Relaxed structures: Fm-3m Al(111) on P63/m Sr3GaN3(0001)

7 cells of Al(111) on 1 of Sr3GaN3(0001), with [3-1-2] along [11-20]; the film is strained by +1.4% and +1.4% in the plane and −0.9% along its normal. The learned potential PET-MAD placed the film on the substrate, for up to three pairs of terminations. DFT then relaxed up to 6 Å on each side of the interface, with the rest of the substrate held and the rest of the film rigid, and the same atoms of each slab alone.

The interface (Al42Ga9N27Sr27), relaxed in r2SCAN+rVV10:
105
Lattice="7.5487 0 0 -3.7743 6.5373 0 0 0 50.4" pbc="T T F"
Ga 3.77 2.177 7.223
N 2.725 0.563 7.387
N 5.687 2.08 7.39
Sr 0.81 2.263 7.373
N 2.894 3.886 7.39
Sr -2.224 4.703 7.375
Sr 1.408 6.108 7.372
Sr 2.437 0.483 10.023
Sr 5.912 1.869 10.024
N 0.778 2.618 9.998
Sr 2.974 4.186 10.024
Ga -0.002 4.359 9.988
N -1.901 4.553 9.998
N 1.117 5.906 9.999
N 2.675 0.616 12.715
N 5.677 2.008 12.715
Ga 3.774 2.179 12.715
Sr 0.797 2.339 12.715
N 2.971 3.913 12.715
Sr -2.147 4.678 12.715
Sr 1.35 6.058 12.715
Sr 2.424 0.479 15.416
Sr 5.922 1.86 15.416
N 0.804 2.625 15.416
Sr 2.977 4.199 15.416
Ga 0 4.358 15.416
N -1.903 4.529 15.416
N 1.099 5.921 15.416
N 2.675 0.616 18.116
N 5.677 2.008 18.116
Ga 3.774 2.179 18.116
Sr 0.797 2.339 18.116
N 2.971 3.913 18.116
Sr -2.147 4.678 18.116
Sr 1.35 6.058 18.116
Sr 2.424 0.479 20.817
Sr 5.922 1.86 20.817
N 0.804 2.625 20.817
Sr 2.977 4.199 20.817
Ga 0 4.358 20.817
N -1.903 4.529 20.817
N 1.099 5.921 20.817
N 2.675 0.616 23.517
N 5.677 2.008 23.517
Ga 3.774 2.179 23.517
Sr 0.797 2.339 23.517
N 2.971 3.913 23.517
Sr -2.147 4.678 23.517
Sr 1.35 6.058 23.517
Sr 2.442 0.519 26.164
Sr 5.873 1.861 26.165
N 0.777 2.622 26.244
Sr 2.996 4.162 26.164
Ga -0.004 4.359 26.231
N -1.898 4.551 26.245
N 1.11 5.904 26.246
Ga 3.767 2.182 28.488
Sr 0.75 2.28 28.837
Sr -2.187 4.746 28.838
Sr 1.414 6.054 28.838
N 2.682 0.594 29.079
N 5.683 2.033 29.08
N 2.937 3.917 29.081
Al 2.674 0.635 30.953
Al 5.656 2.021 30.953
Al 2.981 3.905 30.956
Al -3.771 6.533 31.834
Al 0.627 2.798 31.988
Al -1.68 4.603 31.989
Al 1.042 5.718 31.999
Al 3.782 2.176 33.146
Al 5.946 0.383 34.135
Al 1.164 1.227 34.123
Al -1.128 3.095 34.148
Al 1.687 4.013 34.149
Al 4.274 4.944 34.127
Al -0.526 5.976 34.156
Al 4.34 0.62 36.42
Al -0.513 1.554 36.42
Al 2.183 2.488 36.42
Al 4.879 3.422 36.42
Al 0.026 4.356 36.42
Al 2.722 5.289 36.42
Al -2.13 6.223 36.42
Al 2.723 0.931 38.695
Al 5.418 1.865 38.695
Al 0.566 2.799 38.695
Al 3.262 3.733 38.695
Al -1.591 4.667 38.695
Al 1.105 5.601 38.695
Al -3.748 6.535 38.695
Al 5.963 0.31 40.967
Al 1.11 1.244 40.967
Al 3.806 2.178 40.967
Al -1.047 3.111 40.967
Al 1.649 4.045 40.967
Al 4.345 4.979 40.967
Al -0.507 5.913 40.967
Al 4.35 0.616 43.265
Al -0.502 1.55 43.265
Al 2.193 2.484 43.265
Al 4.889 3.418 43.265
Al 0.037 4.352 43.265
Al 2.733 5.286 43.265
Al -2.12 6.22 43.265

The strained slab of Fm-3m Al(111) alone (Al42), relaxed in r2SCAN+rVV10:
42
Lattice="7.5487 0 0 -3.7743 6.5373 0 0 0 25.6" pbc="T T F"
Al 7.507 0.025 7.044
Al 2.655 0.959 7.044
Al 5.351 1.893 7.044
Al 0.498 2.826 7.044
Al 3.194 3.76 7.044
Al -1.659 4.694 7.044
Al 1.037 5.628 7.044
Al 5.909 0.336 9.36
Al 1.056 1.27 9.36
Al 3.752 2.204 9.36
Al -1.101 3.137 9.36
Al 1.595 4.071 9.36
Al 4.291 5.005 9.36
Al -0.562 5.939 9.36
Al 4.295 0.643 11.662
Al -0.557 1.577 11.662
Al 2.139 2.51 11.662
Al 4.835 3.444 11.662
Al -0.018 4.378 11.662
Al 2.678 5.312 11.662
Al -2.175 6.246 11.662
Al 7.53 0.02 13.937
Al 2.678 0.954 13.937
Al 5.374 1.888 13.937
Al 0.521 2.822 13.937
Al 3.217 3.756 13.937
Al -1.636 4.689 13.937
Al 1.06 5.623 13.937
Al 5.918 0.332 16.209
Al 1.065 1.266 16.209
Al 3.762 2.2 16.209
Al -1.091 3.134 16.209
Al 1.605 4.068 16.209
Al 4.301 5.002 16.209
Al -0.552 5.936 16.209
Al 4.306 0.639 18.508
Al -0.547 1.573 18.508
Al 2.149 2.507 18.508
Al 4.845 3.441 18.508
Al -0.008 4.375 18.508
Al 2.688 5.309 18.508
Al -2.165 6.242 18.508
